Relaxed structures: Ni(001) on GeO2(0001) (quartz structure)

The metal film is strained to fit the substrate, and the learned potential PET-MAD placed it. DFT then relaxed the substrate's upper half and the film's two nearest planes, with the rest of the film rigid.

The substrate's slab alone (27 Ge and 54 O atoms), relaxed in r2SCAN+rVV10:
81
Lattice="-2.4619 4.2641 0 -9.8475 -8.5282 0 0 0 32.7323" pbc="T T F"
O -9.421 -3.475 5.5
O -4.497 -3.475 5.5
O -2.035 0.789 5.5
O -9.351 -6.284 5.597
O -6.889 -2.02 5.597
O -4.427 2.244 5.597
O -11.84 -4.829 5.665
O -6.916 -4.829 5.665
O -4.454 -0.565 5.665
Ge -8.571 -4.836 6.151
Ge -11.003 -3.411 6.218
Ge -6.079 -3.412 6.218
Ge -6.109 -0.572 6.151
Ge -1.185 -0.572 6.151
Ge -3.617 0.853 6.218
O -8.588 -4.806 7.902
O -6.127 -0.542 7.902
O -1.203 -0.542 7.902
O -10.943 -3.327 7.98
O -6.02 -3.327 7.98
O -3.558 0.937 7.98
Ge -9.952 -4.426 8.916
Ge -7.49 -0.162 8.916
Ge -2.567 -0.162 8.916
O -10.998 -5.758 9.336
O -8.536 -1.494 9.336
O -3.612 -1.494 9.336
O -9.259 -3.919 10.434
O -6.797 0.345 10.434
O -1.874 0.345 10.434
Ge -8.492 -2.407 10.822
Ge -3.568 -2.407 10.822
Ge -1.106 1.858 10.822
O -9.293 -6.887 11.302
O -6.831 -2.623 11.302
O -4.37 1.641 11.302
O -9.293 -1.672 12.193
O -4.37 -1.672 12.193
O -1.908 2.592 12.193
Ge -8.486 -6.17 12.684
Ge -6.024 -1.906 12.684
Ge -3.562 2.358 12.684
O -9.038 -4.607 13.228
O -6.576 -0.343 13.228
O -1.653 -0.343 13.228
O -8.694 -7.241 14.056
O -6.233 -2.977 14.056
O -3.771 1.288 14.056
Ge -10.129 -4.287 14.562
Ge -5.205 -4.287 14.562
Ge -2.743 -0.023 14.562
O -11.048 -5.717 14.946
O -8.586 -1.453 14.946
O -3.662 -1.453 14.946
O -9.347 -3.858 16.061
O -6.885 0.406 16.061
O -1.961 0.406 16.061
Ge -8.698 -2.29 16.47
Ge -3.774 -2.29 16.47
Ge -1.312 1.974 16.47
O -9.717 -6.868 17.41
O -7.255 -2.604 17.41
O -4.793 1.66 17.41
O -7.247 -5.561 17.482
O -4.785 -1.297 17.482
O -2.323 2.967 17.482
Ge -9.763 -6.967 19.169
Ge -7.288 -5.573 19.231
Ge -7.301 -2.703 19.169
Ge -4.826 -1.309 19.231
Ge -4.839 1.561 19.169
Ge -2.364 2.956 19.231
O -8.109 -4.138 19.721
O -5.647 0.126 19.721
O -0.724 0.126 19.721
O -8.151 -6.972 19.785
O -5.689 -2.708 19.785
O -3.227 1.556 19.785
O -10.611 -5.632 19.889
O -8.149 -1.368 19.889
O -3.225 -1.368 19.889

The strained film alone (40 Ni atoms), relaxed in r2SCAN+rVV10:
40
Lattice="-2.4619 4.2641 0 -9.8475 -8.5282 0 0 0 32.7323" pbc="T T F"
Ni -9.433 -6.061 22.105
Ni -7.218 -4.781 22.105
Ni -10.664 -3.929 22.105
Ni -5.002 -3.502 22.105
Ni -8.448 -2.649 22.105
Ni -2.786 -2.223 22.105
Ni -6.233 -1.37 22.105
Ni -4.017 -0.091 22.105
Ni -1.801 1.188 22.105
Ni -3.032 3.32 22.105
Ni -9.926 -7.766 23.721
Ni -7.71 -6.487 23.721
Ni -11.157 -5.634 23.721
Ni -8.941 -4.355 23.721
Ni -6.725 -3.076 23.721
Ni -4.51 -1.797 23.721
Ni -7.956 -0.944 23.721
Ni -2.294 -0.517 23.721
Ni -5.74 0.335 23.721
Ni -3.525 1.615 23.721
Ni -9.435 -6.062 25.438
Ni -7.219 -4.783 25.438
Ni -10.666 -3.93 25.438
Ni -5.003 -3.504 25.438
Ni -8.45 -2.651 25.438
Ni -2.788 -2.224 25.438
Ni -6.234 -1.372 25.438
Ni -4.019 -0.092 25.438
Ni -1.803 1.187 25.438
Ni -3.034 3.319 25.438
Ni -9.927 -7.768 27.171
Ni -7.711 -6.488 27.171
Ni -11.158 -5.636 27.171
Ni -8.942 -4.356 27.171
Ni -6.727 -3.077 27.171
Ni -4.511 -1.798 27.171
Ni -7.957 -0.945 27.171
Ni -2.295 -0.519 27.171
Ni -5.742 0.334 27.171
Ni -3.526 1.613 27.171
